Relaxed point defects in TaON (P21/c)

Each is one defect in a periodic cell, named by the atoms that it adds and removes. Nearby atoms may have rearranged, and its site needn't be the most stable one. Unless it was free, the lattice is the bulk crystal's, which may come from another functional.

Hf in place of one Ta atom (HfN32O32Ta31, charge +1), loosely relaxed in r2SCAN:
96
Lattice="-1.7377 0 10.2261 9.0747 0 5.1134 -0.8688 10.0688 5.1131" pbc="T T T"
Hf 1.124 0.252 0.878
O -0.023 1.704 1.776
N 2.181 0.741 2.669
Ta 0.781 2.24 3.653
O -0.429 0.847 4.337
O -0.429 5.923 4.333
O 4.563 0.883 4.379
N 1.331 3.734 4.998
N 1.9 1.306 5.215
N 6.871 1.283 5.212
N 1.901 6.316 5.236
O 3.667 4.151 5.896
Ta 0.41 0.229 6.215
Ta 0.397 5.316 6.21
Ta 5.38 5.257 6.216
Ta 5.402 0.238 6.26
Ta 7.369 2.737 6.57
Ta 2.4 2.76 6.568
Ta 2.457 7.824 6.558
O -0.826 1.699 6.826
O 4.119 1.656 6.889
O -0.862 6.732 6.902
O 4.115 6.699 6.859
N 5.895 3.81 7.572
N 0.947 3.892 7.555
N 1.092 9.253 7.607
N 1.446 1.239 7.748
N 6.425 1.233 7.782
N 6.422 6.263 7.773
N 1.402 6.435 7.79
O 3.215 3.41 8.46
O 8.197 3.377 8.501
O 3.25 8.394 8.495
Ta -0.014 2.329 8.731
Ta 4.927 2.307 8.771
Ta -0.112 7.325 8.837
Ta 4.946 7.326 8.781
Ta 6.934 4.814 9.127
Ta 1.957 4.878 9.105
O -1.332 0.924 9.281
Ta 2.075 9.794 9.324
O 3.691 0.869 9.428
O 3.678 5.912 9.441
O -1.3 5.922 9.463
N 0.497 3.787 10.095
N 5.454 3.754 10.127
N 5.413 8.782 10.126
N 0.509 8.752 10.158
N 1.037 1.349 10.27
N 5.993 1.301 10.322
N 5.982 6.322 10.335
N 0.987 6.309 10.356
O 7.709 9.139 10.937
O 2.793 4.162 10.984
O 7.753 4.208 11.02
O 2.814 9.169 11.143
Ta 4.526 0.23 11.319
Ta -0.465 5.194 11.345
Ta 4.516 5.264 11.337
Ta 1.61 2.751 11.595
Ta 6.516 2.758 11.667
Ta 1.514 7.736 11.731
Ta 6.472 7.774 11.674
O 3.238 1.623 11.999
O 3.23 6.646 12.017
O -1.714 6.666 11.991
N 0.098 3.635 12.663
N 5.014 3.803 12.678
N 0.055 8.835 12.686
N 5.019 8.835 12.702
N 5.546 1.237 12.865
N 0.555 6.178 12.9
N 5.548 6.261 12.892
O 7.342 3.435 13.548
O 2.352 3.326 13.558
O 2.335 8.379 13.619
O 7.34 8.461 13.558
Ta 4.087 2.296 13.888
Ta -0.896 7.308 13.885
Ta 4.057 7.313 13.904
Ta 6.055 4.802 14.232
Ta 6.049 9.842 14.249
Ta 1.091 9.853 14.239
Ta 1.095 4.75 14.25
O 2.815 5.864 14.55
N 4.589 3.744 15.233
N -0.347 8.742 15.218
N 4.59 8.771 15.248
N 5.116 6.317 15.445
O 6.888 4.169 16.13
O 1.94 9.225 16.128
O 6.897 9.197 16.133
Ta 5.65 7.765 16.797
N 4.147 8.835 17.788
O 6.462 8.421 18.67
Ta 5.165 9.828 19.305

Hf in place of one Ta atom (HfN32O32Ta31, charge +3), loosely relaxed in r2SCAN:
96
Lattice="-1.7377 0 10.2261 9.0747 0 5.1134 -0.8688 10.0688 5.1131" pbc="T T T"
Hf 1.06 0.31 0.821
O 0.007 1.724 1.814
N 2.255 0.648 2.629
Ta 0.728 2.365 3.693
O -0.412 0.846 4.319
O -0.43 5.934 4.343
O 4.578 0.89 4.398
N 1.315 3.765 5.007
N 1.892 1.304 5.15
N 6.892 1.28 5.213
N 1.922 6.283 5.222
O 3.667 4.137 5.885
Ta 0.403 0.229 6.194
Ta 5.403 5.226 6.201
Ta 0.377 5.311 6.214
Ta 5.43 0.25 6.28
Ta 2.501 7.696 6.51
Ta 2.406 2.747 6.562
Ta 7.369 2.731 6.571
O -0.816 1.712 6.803
O 4.132 6.681 6.81
O 4.123 1.65 6.891
O -0.874 6.722 6.926
N 0.953 3.901 7.546
N 5.905 3.806 7.573
N 1.453 1.238 7.738
N 1.047 9.467 7.684
N 6.442 1.243 7.786
N 6.409 6.266 7.77
N 1.387 6.462 7.78
O 3.212 3.408 8.447
O 8.174 3.396 8.544
O 3.219 8.391 8.452
Ta -0.008 2.345 8.707
Ta 4.927 2.308 8.772
Ta 4.949 7.334 8.778
Ta -0.161 7.259 8.86
Ta 6.907 4.844 9.141
Ta 1.968 4.879 9.094
O -1.33 0.923 9.249
O 3.682 0.865 9.43
O 3.675 5.929 9.424
Ta 2.158 9.743 9.407
O -1.319 5.89 9.489
N 0.506 3.788 10.081
N 5.443 3.763 10.126
N 0.511 8.732 10.126
N 5.401 8.786 10.126
N 5.986 1.302 10.316
N 1.038 1.352 10.295
N 5.978 6.336 10.333
N 0.975 6.291 10.368
O 7.707 9.135 10.931
O 2.807 4.182 10.96
O 7.742 4.222 11.029
O 2.819 9.168 11.173
Ta 4.512 0.217 11.31
Ta 4.523 5.276 11.337
Ta -0.477 5.186 11.359
Ta 1.643 2.802 11.577
Ta 6.509 2.755 11.66
Ta 6.47 7.779 11.682
Ta 1.5 7.707 11.755
O 3.209 1.609 12.011
O -1.712 6.663 12.002
O 3.227 6.651 12.016
N 0.108 3.624 12.671
N 5.006 3.801 12.675
N 0.051 8.833 12.695
N 5.032 8.84 12.714
N 5.536 1.229 12.853
N 0.55 6.175 12.908
N 5.552 6.26 12.892
O 2.36 3.326 13.536
O 7.343 3.428 13.543
O 2.323 8.362 13.638
O 7.367 8.466 13.552
Ta 4.095 2.292 13.878
Ta -0.904 7.321 13.892
Ta 4.062 7.315 13.908
Ta 1.119 4.75 14.241
Ta 6.041 4.786 14.228
Ta 1.094 9.849 14.259
Ta 6.061 9.853 14.257
O 2.828 5.846 14.536
N 4.589 3.729 15.234
N -0.352 8.735 15.289
N 4.596 8.768 15.253
N 5.125 6.307 15.443
O 6.886 4.154 16.142
O 1.923 9.218 16.141
O 6.906 9.196 16.128
Ta 5.648 7.761 16.795
N 4.132 8.827 17.785
O 6.458 8.423 18.666
Ta 5.151 9.82 19.291

Hf in place of one Ta atom (HfN32O32Ta31, atomic moments summing to 0.8 μB), relaxed in r2SCAN:
96
Lattice="-1.7377 0 10.2261 9.0747 0 5.1134 -0.8688 10.0688 5.1131" pbc="T T T"
Hf 1.228 0.203 1.075
O -0.007 1.686 1.801
N 2.356 1.26 2.711
Ta 0.825 2.3 3.647
O -0.416 0.873 4.328
O 4.551 0.874 4.332
O -0.431 5.913 4.333
N 1.357 3.736 5.01
N 1.895 1.282 5.235
N 6.857 1.286 5.221
N 1.873 6.304 5.226
O 3.665 4.159 5.897
Ta 0.396 0.214 6.204
Ta 5.377 0.228 6.217
Ta 0.397 5.257 6.221
Ta 5.38 5.261 6.219
Ta 7.377 2.746 6.572
Ta 2.412 2.757 6.569
Ta 2.406 7.771 6.569
O -0.847 1.639 6.877
O 4.115 1.64 6.888
O -0.865 6.665 6.89
O 4.114 6.668 6.891
N 0.919 3.795 7.565
N 5.888 3.807 7.568
N 0.945 8.799 7.584
N 1.467 1.233 7.789
N 6.422 1.229 7.778
N 1.448 6.244 7.774
N 6.424 6.266 7.775
O 3.229 3.394 8.453
O 8.193 3.413 8.462
O 3.245 8.431 8.45
Ta -0.045 2.296 8.77
Ta 4.943 2.286 8.776
Ta -0.031 7.321 8.767
Ta 4.936 7.319 8.776
Ta 1.96 4.802 9.121
Ta 6.93 4.81 9.123
Ta 1.972 9.824 9.124
O -1.3 0.889 9.404
O 3.698 0.865 9.441
O -1.299 5.912 9.441
O 3.674 5.908 9.442
N 5.453 3.743 10.124
N 0.47 3.753 10.123
N 0.476 8.776 10.122
N 5.434 8.776 10.115
N 1.084 1.322 10.308
N 5.996 1.287 10.333
N 1.013 6.325 10.328
N 5.978 6.317 10.333
O 2.79 4.161 11.008
O 7.761 4.154 11.01
O 2.788 9.191 11.005
O 7.725 9.155 10.981
Ta 4.511 0.231 11.333
Ta -0.471 5.264 11.326
Ta 4.503 5.258 11.334
Ta 6.504 2.745 11.676
Ta 1.541 2.755 11.683
Ta 1.533 7.776 11.678
Ta 6.49 7.774 11.672
O 3.252 1.647 12.002
O -1.729 6.677 11.995
O 3.239 6.672 12
N 0.048 3.817 12.679
N 5.024 3.803 12.676
N 0.044 8.842 12.662
N 5.017 8.839 12.675
N 5.553 1.231 12.888
N 0.579 6.269 12.891
N 5.54 6.26 12.893
O 2.368 3.408 13.567
O 7.331 3.403 13.56
O 2.363 8.431 13.559
O 7.331 8.433 13.556
Ta 4.072 2.29 13.89
Ta -0.905 7.313 13.887
Ta 4.067 7.322 13.889
Ta 1.094 4.809 14.237
Ta 6.066 4.808 14.235
Ta 1.105 9.832 14.248
Ta 6.066 9.836 14.228
O 2.804 5.917 14.56
N 4.589 3.747 15.233
N -0.342 8.744 15.21
N 4.591 8.78 15.233
N 5.114 6.323 15.445
O 6.887 4.173 16.126
O 1.929 9.197 16.128
O 6.894 9.191 16.113
Ta 5.634 7.777 16.789
N 4.155 8.838 17.787
O 6.465 8.431 18.669
Ta 5.194 9.833 19.342

Hf in place of one Ta atom (HfN32O32Ta31, charge +2, atomic moments summing to 0.7 μB), loosely relaxed in r2SCAN:
96
Lattice="-1.7377 0 10.2261 9.0747 0 5.1134 -0.8688 10.0688 5.1131" pbc="T T T"
Hf 1.1 0.285 0.841
O -0.007 1.712 1.796
N 2.224 0.702 2.636
Ta 0.76 2.302 3.673
O -0.416 0.842 4.324
O -0.43 5.929 4.34
O 4.567 0.887 4.387
N 1.322 3.75 4.999
N 1.891 1.307 5.187
N 6.881 1.281 5.212
N 1.913 6.302 5.237
O 3.666 4.144 5.891
Ta 0.406 0.227 6.206
Ta 5.389 5.242 6.21
Ta 0.388 5.315 6.212
Ta 5.416 0.244 6.269
Ta 2.474 7.767 6.54
Ta 7.369 2.732 6.571
Ta 2.401 2.753 6.565
O -0.822 1.704 6.813
O 4.115 6.694 6.834
O 4.12 1.653 6.89
O -0.868 6.726 6.919
N 0.952 3.898 7.549
N 5.902 3.807 7.574
N 1.1 9.392 7.635
N 1.45 1.237 7.74
N 6.433 1.237 7.785
N 6.411 6.265 7.771
N 1.389 6.454 7.792
O 3.214 3.408 8.454
O 8.191 3.385 8.524
O 3.232 8.392 8.478
Ta -0.009 2.338 8.717
Ta 4.927 2.306 8.772
Ta 4.944 7.333 8.78
Ta -0.146 7.277 8.86
Ta 6.922 4.828 9.135
Ta 1.963 4.879 9.1
O -1.332 0.924 9.262
O 3.688 0.866 9.427
O 3.677 5.92 9.434
Ta 2.105 9.776 9.372
O -1.315 5.9 9.483
N 0.5 3.789 10.088
N 5.45 3.758 10.127
N 0.511 8.733 10.145
N 5.409 8.785 10.126
N 5.99 1.301 10.318
N 1.039 1.356 10.271
N 5.98 6.33 10.333
N 0.979 6.292 10.367
O 7.713 9.137 10.935
O 2.802 4.172 10.97
O 7.748 4.215 11.025
O 2.817 9.167 11.155
Ta 4.518 0.224 11.314
Ta 4.521 5.271 11.337
Ta -0.472 5.187 11.358
Ta 1.628 2.779 11.58
Ta 6.512 2.757 11.663
Ta 1.505 7.721 11.741
Ta 6.473 7.777 11.677
O 3.222 1.616 12.002
O 3.228 6.647 12.017
O -1.715 6.662 11.998
N 0.106 3.628 12.665
N 5.007 3.801 12.676
N 0.052 8.833 12.69
N 5.028 8.837 12.707
N 5.54 1.233 12.858
N 0.551 6.176 12.908
N 5.552 6.26 12.894
O 2.355 3.326 13.545
O 7.341 3.432 13.545
O 2.331 8.372 13.626
O 7.359 8.464 13.555
Ta 4.089 2.292 13.882
Ta -0.898 7.314 13.889
Ta 4.06 7.313 13.906
Ta 1.108 4.749 14.247
Ta 6.043 4.789 14.231
Ta 1.093 9.851 14.246
Ta 6.057 9.847 14.253
O 2.82 5.855 14.544
N 4.585 3.734 15.234
N -0.346 8.736 15.249
N 4.593 8.769 15.249
N 5.119 6.311 15.445
O 6.885 4.158 16.136
O 1.929 9.223 16.135
O 6.901 9.195 16.13
Ta 5.648 7.762 16.796
N 4.139 8.831 17.785
O 6.46 8.422 18.668
Ta 5.157 9.823 19.296

Hf in place of one Ta atom (HfN64O64Ta63, charge -1), relaxed in r2SCAN:
192
Lattice="-8.2059 0 -10.2264 9.9435 -10.0688 0.0003 -9.9435 -10.0688 -0.0003" pbc="T T T"
N -15.346 -8.743 -10.167
N -10.429 -13.81 -10.12
N -5.452 -13.809 -10.123
N -10.421 -8.779 -10.121
N -5.456 -8.782 -10.12
N -0.486 -8.781 -10.119
N -10.433 -3.751 -10.123
N -5.459 -3.766 -10.111
O 1.259 -10.978 -9.463
O -8.658 -15.957 -9.438
O -3.677 -15.981 -9.447
O -13.608 -10.938 -9.436
O -8.645 -10.944 -9.443
O -3.679 -10.943 -9.441
O -8.649 -5.917 -9.444
O -3.673 -5.915 -9.441
Ta -11.902 -14.878 -9.122
Ta -6.932 -14.877 -9.123
Hf -16.904 -9.846 -9.141
Ta -11.903 -9.842 -9.122
Ta -6.934 -9.843 -9.123
Ta -1.964 -9.842 -9.124
Ta -11.912 -4.813 -9.123
Ta -6.938 -4.81 -9.118
Ta -4.944 -17.409 -8.777
Ta -9.904 -12.359 -8.773
Ta -4.937 -12.359 -8.774
Ta 0.026 -12.363 -8.781
Ta -9.907 -7.327 -8.774
Ta -4.935 -7.327 -8.775
Ta 0.042 -7.323 -8.762
Ta -4.931 -2.291 -8.767
O -13.158 -13.466 -8.452
O -8.191 -13.455 -8.453
O -3.223 -13.461 -8.455
O -13.154 -8.42 -8.456
O -8.193 -8.429 -8.456
O -3.223 -8.427 -8.454
O -8.197 -3.4 -8.451
O -8.22 -18.443 -8.423
N -6.417 -16.319 -7.77
N -11.379 -11.296 -7.775
N -6.414 -11.295 -7.776
N -1.445 -11.296 -7.776
N -11.382 -6.263 -7.776
N -6.415 -6.272 -7.775
N -1.448 -6.258 -7.768
N -6.382 -1.266 -7.739
N -10.855 -13.872 -7.564
N -5.885 -13.868 -7.563
N -0.926 -13.881 -7.56
N -10.859 -8.84 -7.563
N -5.887 -8.842 -7.568
N -0.923 -8.841 -7.56
N -5.884 -3.826 -7.564
N -5.863 -18.88 -7.534
O -4.099 -16.733 -6.883
O -9.078 -11.707 -6.884
O -4.108 -11.709 -6.887
O 0.861 -11.71 -6.888
O -9.081 -6.678 -6.885
O -4.11 -6.679 -6.885
O 0.854 -6.656 -6.867
O -4.083 -1.635 -6.884
Ta -7.365 -17.848 -6.572
Ta -12.338 -12.811 -6.565
Ta -7.366 -12.812 -6.565
Ta -2.396 -12.812 -6.566
Ta -12.34 -7.775 -6.565
Ta -7.366 -7.778 -6.568
Ta -2.396 -7.776 -6.565
Ta -7.355 -2.734 -6.567
Ta -5.366 -15.329 -6.218
Ta -0.394 -15.329 -6.215
Ta -10.339 -10.294 -6.217
Ta -5.367 -10.294 -6.221
Ta -0.395 -10.296 -6.218
Ta 4.57 -10.29 -6.224
Ta -5.37 -5.265 -6.216
Ta -0.401 -5.255 -6.213
O -8.629 -14.22 -5.894
O -3.656 -14.222 -5.895
O -13.592 -9.193 -5.897
O -8.626 -9.193 -5.905
O -3.655 -9.192 -5.899
O 1.311 -9.195 -5.891
O -8.629 -4.161 -5.896
O -3.655 -4.161 -5.897
N -6.845 -16.388 -5.215
N -1.875 -16.39 -5.217
N -11.815 -11.356 -5.217
N -6.843 -11.355 -5.224
N -1.877 -11.357 -5.219
N 3.084 -11.354 -5.203
N -6.852 -6.324 -5.218
N -1.879 -6.323 -5.214
N -6.322 -13.812 -5.008
N -1.35 -13.814 -5.006
N -11.291 -8.779 -5.008
N -6.317 -8.779 -5.018
N -1.35 -8.778 -5.006
N 3.61 -8.782 -4.995
N -6.318 -3.744 -5.007
N -1.353 -3.743 -5.003
O -4.542 -15.98 -4.327
O 0.429 -15.976 -4.327
O -9.514 -10.944 -4.329
O -4.539 -10.943 -4.332
O 0.424 -10.945 -4.326
O 5.401 -10.946 -4.326
O -4.542 -5.911 -4.327
O 0.426 -5.905 -4.321
Ta -7.799 -14.876 -4.009
Ta -2.831 -14.877 -4.009
Ta -12.775 -9.841 -4.011
Ta -7.8 -9.841 -4.017
Ta -2.828 -9.841 -4.011
Ta 2.137 -9.842 -4.004
Ta -7.802 -4.806 -4.011
Ta -2.832 -4.806 -4.008
Ta -0.83 -17.392 -3.659
Ta -5.802 -12.355 -3.661
Ta -0.834 -12.359 -3.66
Ta 4.137 -12.355 -3.66
Ta -5.805 -7.327 -3.662
Ta -0.833 -7.322 -3.658
Ta 4.136 -7.325 -3.66
Ta -0.828 -2.289 -3.659
O -9.057 -8.418 -3.358
O -4.094 -18.495 -3.342
O -9.06 -13.461 -3.347
O -4.09 -13.461 -3.342
O 0.88 -13.46 -3.34
O -4.087 -8.425 -3.344
O 0.877 -8.424 -3.338
O -4.092 -3.392 -3.342
N -2.314 -16.33 -2.662
N -7.282 -11.297 -2.674
N -2.311 -11.295 -2.663
N 2.657 -11.296 -2.656
N -7.279 -6.262 -2.663
N -2.312 -6.261 -2.661
N 2.656 -6.262 -2.658
N -2.311 -1.229 -2.663
N -1.793 -18.907 -2.454
N -6.752 -13.875 -2.451
N -1.788 -13.873 -2.452
N 3.181 -13.875 -2.451
N -6.756 -8.845 -2.477
N -1.785 -8.84 -2.451
N 3.182 -8.84 -2.446
N -1.787 -3.805 -2.45
O -0.008 -16.733 -1.774
O -4.971 -11.711 -1.777
O -0.007 -11.707 -1.772
O 4.96 -11.71 -1.773
O -4.979 -6.679 -1.772
O -0.009 -6.677 -1.769
O 4.962 -6.676 -1.769
O -0.005 -1.644 -1.775
Ta -3.267 -17.845 -1.452
Ta -8.229 -12.816 -1.451
Ta -3.268 -12.812 -1.453
Ta 1.705 -12.812 -1.451
Ta -8.233 -7.784 -1.454
Ta -3.265 -7.779 -1.452
Ta 1.704 -7.778 -1.45
Ta -3.272 -2.745 -1.453
Ta -1.268 -15.328 -1.103
Ta 3.699 -15.333 -1.101
Ta -6.241 -10.288 -1.101
Ta -1.268 -10.295 -1.104
Ta 3.702 -10.294 -1.102
Ta 8.674 -10.299 -1.106
Ta -1.268 -5.26 -1.103
Ta 3.701 -5.261 -1.099
O -4.527 -14.227 -0.784
O 0.44 -14.216 -0.784
O -9.513 -9.177 -0.827
O -4.508 -9.2 -0.792
O 0.445 -9.192 -0.784
O 5.413 -9.189 -0.784
O -4.531 -4.158 -0.784
O 0.443 -4.159 -0.782
N -2.746 -16.389 -0.108
N 2.207 -16.374 -0.104
N -7.672 -11.389 -0.125
N -2.743 -11.357 -0.107
N 2.222 -11.356 -0.104
N 7.169 -11.361 -0.111
N -2.749 -6.324 -0.105
N 2.223 -6.329 -0.103
